Relaxed structures: K(110) on ZrO2(−111) (baddeleyite structure)

The metal film is strained to fit the substrate, and the learned potential PET-MAD placed it. DFT then relaxed the substrate's upper half and the film's two nearest planes, with the rest of the film rigid.

The strained film alone (28 K atoms), relaxed in r2SCAN+rVV10:
28
Lattice="-3.4999 6.5657 0 -16.7639 -6.5657 0 0 0 33.4494" pbc="T T F"
K -9.732 -3.192 16.335
K -17.557 0.441 16.343
K -9.346 1.316 16.297
K -13.721 -1.343 16.354
K -5.319 -0.432 16.363
K -1.256 2.229 16.378
K -5.06 4.27 16.362
K -12.131 -4.377 20.106
K -16.045 -2.526 20.127
K -7.83 -1.567 20.124
K -11.738 0.318 20.12
K -7.46 3.104 20.105
K -3.564 1.246 20.194
K -3.167 5.922 20.153
K -14.404 -5.626 24.001
K -10.114 -2.812 24.001
K -14.009 -0.936 24.001
K -5.824 0.002 24.001
K -9.719 1.878 24.001
K -1.535 2.816 24.001
K -5.429 4.692 24.001
K -12.259 -4.219 27.75
K -16.154 -2.343 27.75
K -7.969 -1.405 27.75
K -11.864 0.471 27.75
K -3.68 1.409 27.75
K -7.574 3.285 27.75
K -3.285 6.098 27.75

The substrate's slab alone (72 O and 36 Zr atoms), relaxed in r2SCAN+rVV10:
108
Lattice="-3.4999 6.5657 0 -16.7639 -6.5657 0 0 0 33.4494" pbc="T T F"
O -15.036 -4.994 5.5
O -11.781 1.572 5.5
O -5.027 1.572 5.5
O -12.062 -4.118 5.938
O -8.807 2.448 5.938
O -2.052 2.448 5.938
O -13.54 -0.765 6.017
O -6.785 -0.765 6.017
O -3.531 5.801 6.017
Zr -16.807 -5.068 6.373
O -16.651 -2.932 6.358
O -9.896 -2.932 6.358
Zr -13.553 1.498 6.373
Zr -6.798 1.498 6.373
O -6.641 3.634 6.358
Zr -18.663 -2.159 6.643
Zr -11.909 -2.158 6.643
Zr -8.654 4.407 6.643
O -17.293 -0.566 6.698
O -10.539 -0.566 6.698
O -3.784 -0.566 6.698
Zr -13.665 -5.064 6.938
Zr -15.328 -1.451 6.913
Zr -8.573 -1.451 6.913
Zr -10.41 1.501 6.938
Zr -3.656 1.501 6.938
Zr -5.319 5.115 6.913
O -13.868 -2.895 7.44
O -10.614 3.671 7.44
O -3.859 3.671 7.44
O -15.164 0.525 7.634
O -8.409 0.525 7.634
O -1.655 0.525 7.634
O -15.634 -5.116 7.989
O -12.379 1.45 7.989
O -5.624 1.45 7.989
O -18.417 -2.476 8.623
O -11.662 -2.476 8.623
O -8.408 4.09 8.623
O -15.614 -1.76 9.001
O -8.859 -1.76 9.001
O -5.605 4.805 9.001
O -13.394 -4.858 9.226
O -10.139 1.708 9.226
O -3.384 1.708 9.226
Zr -13.639 -2.649 9.546
Zr -6.884 -2.649 9.546
Zr -3.63 3.917 9.546
O -13.421 -0.604 9.634
O -6.667 -0.604 9.634
O -3.412 5.962 9.634
Zr -15.389 0.289 9.808
Zr -8.634 0.289 9.808
Zr -1.88 0.289 9.808
Zr -15.375 -5.611 9.969
Zr -12.12 0.954 9.969
Zr -5.365 0.954 9.969
O -17.344 -4.694 10.137
O -14.09 1.872 10.137
O -7.335 1.872 10.137
Zr -17.142 -2.643 10.245
Zr -10.387 -2.643 10.245
Zr -7.132 3.922 10.245
O -17.346 -0.462 10.552
O -10.591 -0.462 10.552
O -3.837 -0.462 10.552
O -15.15 -3.553 10.78
O -11.896 3.013 10.78
O -5.141 3.013 10.78
O -12.351 -2.826 11.163
O -9.097 3.739 11.163
O -2.342 3.739 11.163
O -15.123 -0.193 11.793
O -8.368 -0.193 11.793
O -1.614 -0.193 11.793
O -15.589 -5.844 12.139
O -12.335 0.722 12.139
O -5.58 0.722 12.139
O -16.896 -2.414 12.352
O -10.141 -2.414 12.352
O -6.887 4.152 12.352
Zr -15.429 -3.863 12.861
Zr -17.088 -0.248 12.851
Zr -10.333 -0.248 12.851
Zr -3.579 -0.248 12.851
Zr -12.174 2.703 12.861
Zr -5.42 2.703 12.861
O -13.465 -4.746 13.087
Zr -12.097 -3.151 13.143
O -10.211 1.82 13.087
O -3.456 1.82 13.087
Zr -8.843 3.414 13.143
Zr -2.088 3.414 13.143
O -14.11 -2.38 13.422
O -7.355 -2.38 13.422
Zr -13.947 -0.242 13.407
Zr -7.192 -0.242 13.407
O -4.1 4.185 13.422
Zr -3.937 6.323 13.407
O -17.215 -4.553 13.759
O -13.961 2.013 13.759
O -7.206 2.013 13.759
O -18.699 -1.191 13.851
O -11.944 -1.191 13.851
O -5.189 -1.191 13.851
O -15.719 -0.316 14.286
O -8.964 -0.316 14.286
O -2.21 -0.316 14.286

The strained film alone (28 K atoms), relaxed in r2SCAN+rVV10:
28
Lattice="-3.4999 6.5657 0 -16.7639 -6.5657 0 0 0 33.4494" pbc="T T F"
K -10.385 -3.496 15.799
K -14.28 -1.62 15.799
K -6.095 -0.683 15.799
K -18.175 0.255 15.799
K -9.99 1.193 15.799
K -1.806 2.131 15.799
K -5.7 4.007 15.799
K -12.543 -4.903 19.643
K -16.438 -3.027 19.643
K -8.254 -2.089 19.643
K -12.149 -0.213 19.643
K -3.964 0.725 19.643
K -7.859 2.601 19.643
K -3.569 5.415 19.643
K -10.393 -3.502 23.385
K -14.288 -1.626 23.385
K -6.104 -0.688 23.385
K -18.183 0.25 23.385
K -9.998 1.188 23.385
K -1.814 2.126 23.385
K -5.709 4.002 23.385
K -12.538 -4.909 27.134
K -16.433 -3.033 27.134
K -8.248 -2.095 27.134
K -12.143 -0.219 27.134
K -3.959 0.719 27.134
K -7.854 2.595 27.134
K -3.564 5.409 27.134
